Relaxed structures from a DFT study of an adlayer of SiF on Co/Si-terminated CoSi(100)

They can include metastable forms and reference structures, such as a clean host or a free molecule. Learned potentials proposed many of the starting structures, and made any amorphous part.

A slab (Co48F10Si58), relaxed in rev-vdW-DF2 with the first 48 atoms held:
116
Lattice="12.4992 0 0 -3.1248 9.3744 0 0 0 25" pbc="T T F"
Co 0 2.219 6
Co 6.25 2.219 6
Co 3.125 5.344 6
Co 9.374 5.344 6
Co 0 8.469 6
Co 6.25 8.469 6
Si 0.983 0 6.055
Si 7.232 0 6.055
Si 4.107 3.125 6.055
Si 10.357 3.125 6.055
Si 0.983 6.25 6.055
Si 7.232 6.25 6.055
Si 4.687 0.58 6.874
Si 10.937 0.58 6.874
Co 2.468 1.562 6.929
Co 8.718 1.562 6.929
Si 1.562 3.704 6.874
Si 7.812 3.704 6.874
Co -0.657 4.687 6.929
Co 5.593 4.687 6.929
Si -1.562 6.829 6.874
Si 4.687 6.829 6.874
Co 2.468 7.812 6.929
Co 8.718 7.812 6.929
Co 4.687 2.468 8.21
Co 10.937 2.468 8.21
Co 1.562 5.593 8.21
Co 7.812 5.593 8.21
Co -1.562 8.718 8.21
Co 4.687 8.718 8.21
Si 0.58 1.562 8.264
Si 6.829 1.562 8.264
Si 3.704 4.687 8.264
Si 9.954 4.687 8.264
Si 0.58 7.812 8.264
Si 6.829 7.812 8.264
Co 5.344 0 9.139
Co 11.594 0 9.139
Si 3.125 0.983 9.084
Si 9.374 0.983 9.084
Co 2.219 3.125 9.139
Co 8.469 3.125 9.139
Si 0 4.107 9.084
Si 6.25 4.107 9.084
Co -0.906 6.25 9.139
Co 5.344 6.25 9.139
Si 3.125 7.232 9.084
Si 9.374 7.232 9.084
Co -0.016 2.2 10.434
Co 6.233 2.2 10.434
Co 3.126 5.352 10.434
Co 9.376 5.352 10.434
Co 0.015 8.465 10.414
Co 6.264 8.465 10.414
Si 4.102 3.131 10.483
Si 10.352 3.131 10.483
Si 0.99 6.257 10.508
Si 7.24 6.257 10.508
Si -2.144 9.364 10.48
Si 4.106 9.364 10.48
Si 4.677 0.573 11.294
Si 10.927 0.573 11.294
Co 2.488 1.582 11.323
Co 8.737 1.582 11.323
Si 1.546 3.703 11.296
Si 7.795 3.703 11.296
Co -0.639 4.664 11.3
Co 5.611 4.665 11.3
Si -1.554 6.818 11.288
Si 4.696 6.818 11.288
Co 2.467 7.808 11.416
Co 8.716 7.808 11.416
Co -1.559 8.71 12.593
Co 4.691 8.71 12.593
Si 0.597 1.489 12.695
Si 6.847 1.489 12.695
Co 4.673 2.43 12.703
Co 10.923 2.43 12.703
Co 1.652 5.538 12.666
Co 7.901 5.538 12.666
Si 3.767 4.657 12.796
Si 10.016 4.657 12.796
Si 0.575 7.794 12.785
Si 6.825 7.794 12.785
Co -0.836 6.165 13.439
Co 5.414 6.165 13.439
Si 3.063 0.883 13.462
Si 9.312 0.883 13.462
Si -0.076 4.05 13.496
Si 6.173 4.05 13.496
Co 2.16 3.065 13.553
Co 8.409 3.065 13.553
Si 3.318 7.136 13.613
Si 9.567 7.136 13.613
Co 2.127 9.358 13.595
Co 8.377 9.358 13.595
Si 5.24 1.822 14.919
Si 11.489 1.822 14.919
Si 2.066 4.912 15.013
Si 8.316 4.912 15.013
Si 1.161 2.49 15.416
Si 7.41 2.49 15.416
Si 0.15 6.278 15.445
Si 6.399 6.278 15.445
Si 1.848 7.988 15.365
Si 8.098 7.988 15.365
F 3.338 4.966 16.021
F 9.587 4.966 16.021
F 4.252 1.979 16.188
F 10.501 1.979 16.187
F 2.512 8.364 16.787
F 8.762 8.364 16.787
F 1.609 2.236 16.933
F 7.858 2.236 16.933
F -0.514 6.203 16.911
F 5.735 6.203 16.911

A slab (Co48F10Si58), relaxed in rev-vdW-DF2 with the first 48 atoms held:
116
Lattice="12.4992 0 0 -3.1248 9.3744 0 0 0 25" pbc="T T F"
Co 0 2.219 6
Co 6.25 2.219 6
Co 3.125 5.344 6
Co 9.374 5.344 6
Co 0 8.469 6
Co 6.25 8.469 6
Si 0.983 0 6.055
Si 7.232 0 6.055
Si 4.107 3.125 6.055
Si 10.357 3.125 6.055
Si 0.983 6.25 6.055
Si 7.232 6.25 6.055
Si 4.687 0.58 6.874
Si 10.937 0.58 6.874
Co 2.468 1.562 6.929
Co 8.718 1.562 6.929
Si 1.562 3.704 6.874
Si 7.812 3.704 6.874
Co -0.657 4.687 6.929
Co 5.593 4.687 6.929
Si -1.562 6.829 6.874
Si 4.687 6.829 6.874
Co 2.468 7.812 6.929
Co 8.718 7.812 6.929
Co 4.687 2.468 8.21
Co 10.937 2.468 8.21
Co 1.562 5.593 8.21
Co 7.812 5.593 8.21
Co -1.562 8.718 8.21
Co 4.687 8.718 8.21
Si 0.58 1.562 8.264
Si 6.829 1.562 8.264
Si 3.704 4.687 8.264
Si 9.954 4.687 8.264
Si 0.58 7.812 8.264
Si 6.829 7.812 8.264
Co 5.344 0 9.139
Co 11.594 0 9.139
Si 3.125 0.983 9.084
Si 9.374 0.983 9.084
Co 2.219 3.125 9.139
Co 8.469 3.125 9.139
Si 0 4.107 9.084
Si 6.25 4.107 9.084
Co -0.906 6.25 9.139
Co 5.344 6.25 9.139
Si 3.125 7.232 9.084
Si 9.374 7.232 9.084
Co -0.012 2.202 10.427
Co 6.237 2.202 10.427
Co 3.128 5.341 10.422
Co 9.378 5.341 10.422
Co 0.007 8.473 10.424
Co 6.256 8.473 10.424
Si 4.105 3.122 10.479
Si 10.355 3.122 10.479
Si 0.98 6.27 10.5
Si 7.229 6.27 10.5
Si -2.134 9.36 10.49
Si 4.116 9.36 10.49
Si 4.688 0.557 11.306
Si 10.938 0.557 11.306
Si 1.558 3.708 11.27
Si 7.808 3.708 11.27
Co -0.648 4.677 11.321
Co 5.602 4.677 11.321
Si -1.552 6.834 11.287
Si 4.697 6.834 11.287
Co 2.511 1.562 11.358
Co 8.76 1.562 11.358
Co 2.465 7.805 11.364
Co 8.714 7.805 11.364
Si 0.593 1.565 12.618
Si 6.842 1.565 12.618
Co 1.611 5.551 12.635
Co 7.86 5.551 12.635
Co 4.666 2.427 12.707
Co 10.916 2.427 12.707
Si 3.735 4.649 12.744
Si 9.985 4.649 12.744
Co -1.5 8.702 12.657
Co 4.75 8.702 12.657
Si 0.645 7.781 12.934
Si 6.895 7.781 12.934
Co 2.157 3.119 13.536
Co 8.407 3.119 13.536
Si -0.076 4.016 13.495
Si 6.173 4.016 13.495
Co -0.901 6.177 13.461
Co 5.349 6.177 13.461
Si 3.18 7.143 13.49
Si 9.429 7.143 13.49
Co 5.393 0.003 13.565
Co 11.642 0.003 13.565
Si 3.125 0.881 13.565
Si 9.375 0.881 13.565
Si 5.332 1.854 14.933
Si 11.582 1.854 14.933
Si -2.12 9.212 14.873
Si 4.129 9.212 14.873
Si 2.105 4.853 14.99
Si 8.355 4.853 14.99
Si 1.409 2.164 15.4
Si 7.658 2.164 15.4
Si 0.006 5.796 15.408
Si 6.255 5.796 15.408
F 3.32 5.046 16.044
F 9.57 5.045 16.044
F 4.373 1.921 16.237
F 10.623 1.921 16.237
F -1.919 8.325 16.209
F 4.33 8.325 16.209
F 1.762 2.454 16.945
F 8.012 2.453 16.945
F -0.365 6.074 16.939
F 5.885 6.073 16.939

A slab (Co48F12Si60), relaxed in rev-vdW-DF2 with the first 48 atoms held:
120
Lattice="12.4992 0 0 -3.1248 9.3744 0 0 0 25" pbc="T T F"
Co 0 2.219 6
Co 6.25 2.219 6
Co 3.125 5.344 6
Co 9.374 5.344 6
Co 0 8.469 6
Co 6.25 8.469 6
Si 0.983 0 6.055
Si 7.232 0 6.055
Si 4.107 3.125 6.055
Si 10.357 3.125 6.055
Si 0.983 6.25 6.055
Si 7.232 6.25 6.055
Si 4.687 0.58 6.874
Si 10.937 0.58 6.874
Co 2.468 1.562 6.929
Co 8.718 1.562 6.929
Si 1.562 3.704 6.874
Si 7.812 3.704 6.874
Co -0.657 4.687 6.929
Co 5.593 4.687 6.929
Si -1.562 6.829 6.874
Si 4.687 6.829 6.874
Co 2.468 7.812 6.929
Co 8.718 7.812 6.929
Co 4.687 2.468 8.21
Co 10.937 2.468 8.21
Co 1.562 5.593 8.21
Co 7.812 5.593 8.21
Co -1.562 8.718 8.21
Co 4.687 8.718 8.21
Si 0.58 1.562 8.264
Si 6.829 1.562 8.264
Si 3.704 4.687 8.264
Si 9.954 4.687 8.264
Si 0.58 7.812 8.264
Si 6.829 7.812 8.264
Co 5.344 0 9.139
Co 11.594 0 9.139
Si 3.125 0.983 9.084
Si 9.374 0.983 9.084
Co 2.219 3.125 9.139
Co 8.469 3.125 9.139
Si 0 4.107 9.084
Si 6.25 4.107 9.084
Co -0.906 6.25 9.139
Co 5.344 6.25 9.139
Si 3.125 7.232 9.084
Si 9.374 7.232 9.084
Co -0.021 2.194 10.426
Co 6.229 2.194 10.426
Co 3.137 5.353 10.422
Co 9.387 5.353 10.422
Co 0.006 8.475 10.435
Co 6.256 8.475 10.435
Si 4.1 3.121 10.479
Si 10.35 3.121 10.479
Si 0.991 6.272 10.489
Si 7.241 6.272 10.489
Si -2.142 9.36 10.498
Si 4.108 9.36 10.498
Si 4.687 0.565 11.318
Si 10.937 0.565 11.318
Co 2.5 1.569 11.349
Co 8.75 1.569 11.349
Si 1.55 3.715 11.264
Si 7.799 3.715 11.264
Co -0.648 4.662 11.285
Co 5.602 4.662 11.285
Si -1.549 6.823 11.294
Si 4.701 6.823 11.294
Co 2.48 7.813 11.408
Co 8.73 7.813 11.408
Si 0.58 1.577 12.625
Si 6.829 1.577 12.625
Co 1.635 5.564 12.604
Co 7.884 5.564 12.604
Co 4.667 2.43 12.725
Co 10.917 2.43 12.725
Co -1.52 8.709 12.672
Co 4.73 8.709 12.672
Si 3.761 4.649 12.76
Si 10.01 4.649 12.761
Si 0.606 7.792 12.776
Si 6.855 7.792 12.776
Co -0.855 6.151 13.43
Co 5.395 6.151 13.43
Si 3.098 0.941 13.55
Si 9.348 0.941 13.55
Co 2.131 3.148 13.528
Co 8.381 3.148 13.528
Si -0.05 4.066 13.476
Si 6.2 4.066 13.476
Si 3.259 7.049 13.57
Si 9.509 7.049 13.57
Co 5.342 0.02 13.716
Co 11.591 0.02 13.716
Si -1.961 9.361 14.842
Si 4.288 9.36 14.842
Si 5.282 1.982 14.964
Si 11.532 1.982 14.964
Si 2.097 4.896 15.001
Si 8.346 4.896 15.001
Si 1.337 2.306 15.439
Si 7.587 2.305 15.439
Si 1.658 7.97 15.38
Si 7.908 7.97 15.38
Si 0.136 6.124 15.453
Si 6.385 6.124 15.453
F 3.346 4.96 16.028
F 9.595 4.96 16.028
F -1.613 8.421 16.119
F 4.636 8.421 16.119
F 4.287 2.028 16.236
F 10.537 2.028 16.236
F -0.469 5.944 16.931
F 5.781 5.944 16.931
F 2.009 8.415 16.891
F 8.26 8.415 16.891
F 1.705 2.554 16.985
F 7.955 2.554 16.985

A slab (Co48F12Si60), relaxed in rev-vdW-DF2 with the first 48 atoms held:
120
Lattice="12.4992 0 0 -3.1248 9.3744 0 0 0 25" pbc="T T F"
Co 0 2.219 6
Co 6.25 2.219 6
Co 3.125 5.344 6
Co 9.374 5.344 6
Co 0 8.469 6
Co 6.25 8.469 6
Si 0.983 0 6.055
Si 7.232 0 6.055
Si 4.107 3.125 6.055
Si 10.357 3.125 6.055
Si 0.983 6.25 6.055
Si 7.232 6.25 6.055
Si 4.687 0.58 6.874
Si 10.937 0.58 6.874
Co 2.468 1.562 6.929
Co 8.718 1.562 6.929
Si 1.562 3.704 6.874
Si 7.812 3.704 6.874
Co -0.657 4.687 6.929
Co 5.593 4.687 6.929
Si -1.562 6.829 6.874
Si 4.687 6.829 6.874
Co 2.468 7.812 6.929
Co 8.718 7.812 6.929
Co 4.687 2.468 8.21
Co 10.937 2.468 8.21
Co 1.562 5.593 8.21
Co 7.812 5.593 8.21
Co -1.562 8.718 8.21
Co 4.687 8.718 8.21
Si 0.58 1.562 8.264
Si 6.829 1.562 8.264
Si 3.704 4.687 8.264
Si 9.954 4.687 8.264
Si 0.58 7.812 8.264
Si 6.829 7.812 8.264
Co 5.344 0 9.139
Co 11.594 0 9.139
Si 3.125 0.983 9.084
Si 9.374 0.983 9.084
Co 2.219 3.125 9.139
Co 8.469 3.125 9.139
Si 0 4.107 9.084
Si 6.25 4.107 9.084
Co -0.906 6.25 9.139
Co 5.344 6.25 9.139
Si 3.125 7.232 9.084
Si 9.374 7.232 9.084
Co 0 2.199 10.433
Co 6.264 2.23 10.435
Co 3.132 5.344 10.427
Co 9.379 5.336 10.433
Co -0.022 8.447 10.425
Co 6.238 8.46 10.448
Si 7.236 0.019 10.493
Si 4.12 3.144 10.479
Si 10.365 3.113 10.483
Si 0.992 6.248 10.472
Si 7.229 6.255 10.481
Si -2.152 9.36 10.481
Si 4.678 0.594 11.27
Si 10.924 0.562 11.306
Co 2.482 1.538 11.287
Si 1.576 3.697 11.271
Si 7.815 3.715 11.286
Co -0.63 4.673 11.344
Si -1.563 6.803 11.306
Si 4.678 6.843 11.302
Co 2.501 7.83 11.333
Co 8.73 1.574 11.352
Co 5.6 4.71 11.387
Co 8.746 7.802 11.359
Co 4.739 2.452 12.615
Co 1.584 5.6 12.642
Si 0.586 7.823 12.616
Si 0.641 1.485 12.734
Co 10.992 2.412 12.675
Si 10.024 4.649 12.682
Si 3.689 4.663 12.739
Co 7.822 5.573 12.659
Si 6.844 7.763 12.717
Co -1.575 8.624 12.721
Co 4.687 8.716 12.73
Si 6.874 1.567 12.796
Co 2.227 3.036 13.43
Co 5.255 0.027 13.532
Si 3.063 0.947 13.488
Si 0.115 3.958 13.45
Si 6.257 4.016 13.549
Si 3.079 7.197 13.521
Co 8.459 9.306 13.547
Si 9.27 0.993 13.567
Co 8.483 3.193 13.568
Co 5.212 6.247 13.611
Si 9.325 7.145 13.577
Co -0.859 6.19 13.709
Si 11.548 1.749 14.95
Si 8.358 5.154 14.86
Si 1.139 6.189 14.851
Si 5.287 8.111 14.932
Si -0.928 8.268 14.932
Si 5.215 1.754 15.008
Si 3.29 3.028 15.445
Si 4.715 4.954 15.371
Si 1.379 8.509 15.434
Si 7.421 8.831 15.43
Si 9.626 2.919 15.51
Si 10.662 5.238 15.491
F 0.264 1.947 15.994
F 6.473 1.894 16.019
F 1.374 5.232 16.138
F 7.409 5.332 16.162
F 4.271 8.322 16.171
F -1.938 8.362 16.189
F 2.683 2.832 16.922
F 4.866 5.519 16.87
F 7.896 8.61 16.945
F 8.997 2.743 16.981
F -1.468 5.665 16.999
F 1.718 8.76 16.986

A slab (Co48F12Si60), relaxed in rev-vdW-DF2 with the first 48 atoms held:
120
Lattice="12.4992 0 0 -3.1248 9.3744 0 0 0 25" pbc="T T F"
Co 0 2.219 6
Co 6.25 2.219 6
Co 3.125 5.344 6
Co 9.374 5.344 6
Co 0 8.469 6
Co 6.25 8.469 6
Si 0.983 0 6.055
Si 7.232 0 6.055
Si 4.107 3.125 6.055
Si 10.357 3.125 6.055
Si 0.983 6.25 6.055
Si 7.232 6.25 6.055
Si 4.687 0.58 6.874
Si 10.937 0.58 6.874
Co 2.468 1.562 6.929
Co 8.718 1.562 6.929
Si 1.562 3.704 6.874
Si 7.812 3.704 6.874
Co -0.657 4.687 6.929
Co 5.593 4.687 6.929
Si -1.562 6.829 6.874
Si 4.687 6.829 6.874
Co 2.468 7.812 6.929
Co 8.718 7.812 6.929
Co 4.687 2.468 8.21
Co 10.937 2.468 8.21
Co 1.562 5.593 8.21
Co 7.812 5.593 8.21
Co -1.562 8.718 8.21
Co 4.687 8.718 8.21
Si 0.58 1.562 8.264
Si 6.829 1.562 8.264
Si 3.704 4.687 8.264
Si 9.954 4.687 8.264
Si 0.58 7.812 8.264
Si 6.829 7.812 8.264
Co 5.344 0 9.139
Co 11.594 0 9.139
Si 3.125 0.983 9.084
Si 9.374 0.983 9.084
Co 2.219 3.125 9.139
Co 8.469 3.125 9.139
Si 0 4.107 9.084
Si 6.25 4.107 9.084
Co -0.906 6.25 9.139
Co 5.344 6.25 9.139
Si 3.125 7.232 9.084
Si 9.374 7.232 9.084
Co 0.004 2.206 10.444
Co 6.253 2.206 10.444
Co 3.126 5.335 10.426
Co 9.376 5.335 10.426
Co -0.01 8.462 10.446
Co 6.24 8.462 10.446
Si 0.984 0.007 10.49
Si 7.234 0.007 10.49
Si 4.117 3.112 10.476
Si 10.367 3.112 10.476
Si 0.986 6.265 10.461
Si 7.236 6.265 10.461
Si 4.68 0.568 11.304
Si 10.93 0.568 11.304
Co 2.484 1.572 11.345
Co 8.734 1.572 11.345
Si 1.56 3.711 11.268
Si 7.809 3.711 11.268
Co -0.64 4.69 11.334
Co 5.61 4.69 11.334
Si -1.567 6.827 11.297
Si 4.683 6.827 11.297
Co 2.503 7.811 11.346
Co 8.753 7.811 11.346
Co 1.549 5.581 12.636
Co 7.798 5.581 12.636
Co 4.728 2.42 12.678
Co 10.978 2.42 12.678
Si 3.729 4.652 12.652
Si 9.978 4.652 12.652
Si 0.605 7.769 12.702
Si 6.855 7.769 12.702
Co -1.552 8.671 12.719
Co 4.697 8.671 12.719
Si 0.631 1.534 12.764
Si 6.881 1.534 12.765
Si -0.007 4.034 13.472
Si 6.243 4.034 13.472
Si 3.071 7.149 13.549
Si 9.32 7.149 13.549
Co 2.213 9.316 13.54
Co 8.462 9.316 13.54
Si 3.017 0.988 13.558
Si 9.267 0.988 13.558
Co 2.195 3.192 13.558
Co 8.445 3.192 13.558
Co -0.978 6.196 13.605
Co 5.271 6.196 13.605
Si 2.066 5.164 14.853
Si 8.315 5.164 14.853
Si -0.939 8.133 14.906
Si 5.311 8.134 14.906
Si 5.269 1.75 14.96
Si 11.519 1.75 14.96
Si 1.195 8.822 15.426
Si 7.445 8.822 15.426
Si 3.353 2.941 15.498
Si 9.602 2.94 15.498
Si 4.409 5.253 15.452
Si 10.658 5.253 15.452
F 0.247 1.997 15.985
F 6.496 1.997 15.985
F 1.096 5.31 16.143
F 7.346 5.31 16.143
F -1.959 8.376 16.138
F 4.291 8.377 16.138
F 1.653 8.577 16.942
F 7.902 8.577 16.942
F 2.738 2.783 16.977
F 8.987 2.783 16.977
F -1.53 5.694 16.965
F 4.719 5.694 16.965

A slab (Co48F14Si62), relaxed in rev-vdW-DF2 with the first 48 atoms held:
124
Lattice="12.4992 0 0 -3.1248 9.3744 0 0 0 25" pbc="T T F"
Co 0 2.219 6
Co 6.25 2.219 6
Co 3.125 5.344 6
Co 9.374 5.344 6
Co 0 8.469 6
Co 6.25 8.469 6
Si 0.983 0 6.055
Si 7.232 0 6.055
Si 4.107 3.125 6.055
Si 10.357 3.125 6.055
Si 0.983 6.25 6.055
Si 7.232 6.25 6.055
Si 4.687 0.58 6.874
Si 10.937 0.58 6.874
Co 2.468 1.562 6.929
Co 8.718 1.562 6.929
Si 1.562 3.704 6.874
Si 7.812 3.704 6.874
Co -0.657 4.687 6.929
Co 5.593 4.687 6.929
Si -1.562 6.829 6.874
Si 4.687 6.829 6.874
Co 2.468 7.812 6.929
Co 8.718 7.812 6.929
Co 4.687 2.468 8.21
Co 10.937 2.468 8.21
Co 1.562 5.593 8.21
Co 7.812 5.593 8.21
Co -1.562 8.718 8.21
Co 4.687 8.718 8.21
Si 0.58 1.562 8.264
Si 6.829 1.562 8.264
Si 3.704 4.687 8.264
Si 9.954 4.687 8.264
Si 0.58 7.812 8.264
Si 6.829 7.812 8.264
Co 5.344 0 9.139
Co 11.594 0 9.139
Si 3.125 0.983 9.084
Si 9.374 0.983 9.084
Co 2.219 3.125 9.139
Co 8.469 3.125 9.139
Si 0 4.107 9.084
Si 6.25 4.107 9.084
Co -0.906 6.25 9.139
Co 5.344 6.25 9.139
Si 3.125 7.232 9.084
Si 9.374 7.232 9.084
Co 0 2.223 10.431
Co 6.252 2.222 10.436
Co 3.139 5.335 10.428
Co 9.393 5.339 10.42
Co 0.016 8.463 10.42
Co 6.255 8.461 10.416
Si 0.984 0.011 10.474
Si 7.233 0.006 10.486
Si 4.114 3.125 10.503
Si 10.367 3.127 10.497
Si 0.986 6.244 10.486
Si 7.233 6.254 10.473
Si 4.708 0.573 11.304
Si 10.937 0.57 11.301
Co 2.486 1.561 11.33
Co 8.737 1.565 11.336
Si 1.564 3.695 11.303
Si 7.836 3.702 11.275
Si -1.551 6.833 11.279
Si 4.693 6.818 11.292
Co 2.475 7.8 11.344
Co 8.714 7.818 11.312
Co -0.664 4.697 11.392
Co 5.594 4.696 11.374
Co 1.559 5.553 12.614
Co 7.826 5.581 12.593
Co -1.534 8.702 12.594
Co 4.713 8.671 12.605
Si 0.601 1.581 12.741
Co 4.764 2.464 12.71
Co 11 2.455 12.695
Si 3.708 4.7 12.746
Si 9.95 4.728 12.726
Si 6.875 1.569 12.766
Si 6.828 7.729 12.793
Si 0.593 7.75 12.761
Si 3.18 0.858 13.429
Si 9.361 7.127 13.413
Si 9.408 0.869 13.458
Co 2.298 3.02 13.51
Co 8.544 3.072 13.529
Si 6.376 3.999 13.479
Si 3.122 7.084 13.503
Co 2.257 9.271 13.538
Co 8.473 9.258 13.53
Si 0.01 4.076 13.627
Co 5.287 6.211 13.704
Co -0.983 6.283 13.67
Si 0.874 0.075 14.884
Si 4.024 2.964 14.936
Si 10.376 2.988 14.865
Si 4.097 9.343 14.899
Si 1.6 3.946 15.449
Si 7.829 3.972 15.493
Si 5.326 4.796 15.515
Si 5.587 7.641 15.541
Si -0.788 7.768 15.5
Si 7.905 8.277 15.534
Si 1.459 8.514 15.517
Si -1.638 5.176 15.585
Si 2.104 6.204 15.62
F 7.136 1.147 15.996
F 0.891 1.269 15.967
F 4.112 1.891 16.148
F 10.581 1.987 16.109
Si 8.694 6.07 16.182
F 8.002 3.244 16.922
F -0.703 4.953 16.901
F 3.152 6.181 16.865
F 1.626 3.415 16.961
F 1.876 8.975 17.005
F 8.176 8.988 16.966
F 5.531 4.853 17.112
F 5.466 7.427 17.139
F -0.994 7.502 17.098
F 8.531 6.106 17.783

A slab (Co48F14Si62), relaxed in rev-vdW-DF2 with the first 48 atoms held:
124
Lattice="12.4992 0 0 -3.1248 9.3744 0 0 0 25" pbc="T T F"
Co 0 2.219 6
Co 6.25 2.219 6
Co 3.125 5.344 6
Co 9.374 5.344 6
Co 0 8.469 6
Co 6.25 8.469 6
Si 0.983 0 6.055
Si 7.232 0 6.055
Si 4.107 3.125 6.055
Si 10.357 3.125 6.055
Si 0.983 6.25 6.055
Si 7.232 6.25 6.055
Si 4.687 0.58 6.874
Si 10.937 0.58 6.874
Co 2.468 1.562 6.929
Co 8.718 1.562 6.929
Si 1.562 3.704 6.874
Si 7.812 3.704 6.874
Co -0.657 4.687 6.929
Co 5.593 4.687 6.929
Si -1.562 6.829 6.874
Si 4.687 6.829 6.874
Co 2.468 7.812 6.929
Co 8.718 7.812 6.929
Co 4.687 2.468 8.21
Co 10.937 2.468 8.21
Co 1.562 5.593 8.21
Co 7.812 5.593 8.21
Co -1.562 8.718 8.21
Co 4.687 8.718 8.21
Si 0.58 1.562 8.264
Si 6.829 1.562 8.264
Si 3.704 4.687 8.264
Si 9.954 4.687 8.264
Si 0.58 7.812 8.264
Si 6.829 7.812 8.264
Co 5.344 0 9.139
Co 11.594 0 9.139
Si 3.125 0.983 9.084
Si 9.374 0.983 9.084
Co 2.219 3.125 9.139
Co 8.469 3.125 9.139
Si 0 4.107 9.084
Si 6.25 4.107 9.084
Co -0.906 6.25 9.139
Co 5.344 6.25 9.139
Si 3.125 7.232 9.084
Si 9.374 7.232 9.084
Co -0.004 2.217 10.441
Co 6.254 2.233 10.426
Co 3.12 5.324 10.441
Co 9.394 5.341 10.433
Co 0.004 8.459 10.416
Co 6.267 8.467 10.406
Si 0.978 0.006 10.481
Si 7.242 0.017 10.463
Si 4.106 3.136 10.501
Si 10.37 3.133 10.506
Si 0.98 6.222 10.495
Si 7.233 6.259 10.475
Si 4.716 0.589 11.28
Si 10.93 0.576 11.31
Co 2.489 1.558 11.333
Co 8.74 1.584 11.34
Si 1.565 3.684 11.322
Si 7.835 3.721 11.274
Si -1.547 6.824 11.283
Si 4.682 6.813 11.271
Co 2.472 7.788 11.324
Co 8.719 7.815 11.318
Co -0.658 4.687 11.42
Co 5.585 4.706 11.368
Co 4.726 8.666 12.533
Co 7.831 5.599 12.609
Co -1.528 8.677 12.623
Si 0.586 1.584 12.719
Si 6.872 1.605 12.723
Co 4.758 2.484 12.693
Co 10.976 2.471 12.735
Si 9.965 4.741 12.746
Co 1.561 5.525 12.693
Si 0.591 7.82 12.658
Si 3.704 4.704 12.791
Si 6.818 7.736 12.785
Si 3.191 0.849 13.431
Si 9.367 7.129 13.425
Si 9.376 0.886 13.481
Co 8.51 3.112 13.547
Si 6.355 4.02 13.456
Si 3.165 7.163 13.489
Co 2.3 9.325 13.487
Co 8.434 9.259 13.538
Co 2.313 2.975 13.577
Si 0.026 3.998 13.717
Co 5.255 6.231 13.72
Co -0.864 6.329 13.868
Si 7.298 0.149 14.837
Si 1.258 6.287 14.808
Si -2.271 9.353 14.8
Si 4.082 2.939 14.933
Si 10.319 3.054 14.901
Si 1.546 8.598 15.441
Si 1.344 3.089 15.546
Si 7.753 4.031 15.523
Si 5.298 4.811 15.524
Si 5.482 7.702 15.506
Si -0.716 7.901 15.642
Si 7.827 8.312 15.558
Si -1.731 5.223 15.69
F 0.767 1.393 15.901
F 7.083 1.236 16.014
F 4.229 1.833 16.134
F 10.523 2.033 16.134
F 1.727 5.35 16.068
Si 8.612 6.132 16.223
F 2.172 8.688 16.922
F 7.966 3.318 16.96
F -0.838 4.947 17.019
F 8.108 9.057 16.974
F 1.725 3.178 17.095
F 5.272 4.953 17.13
F 5.133 7.46 17.067
F -0.868 7.577 17.221
F 8.414 6.162 17.825
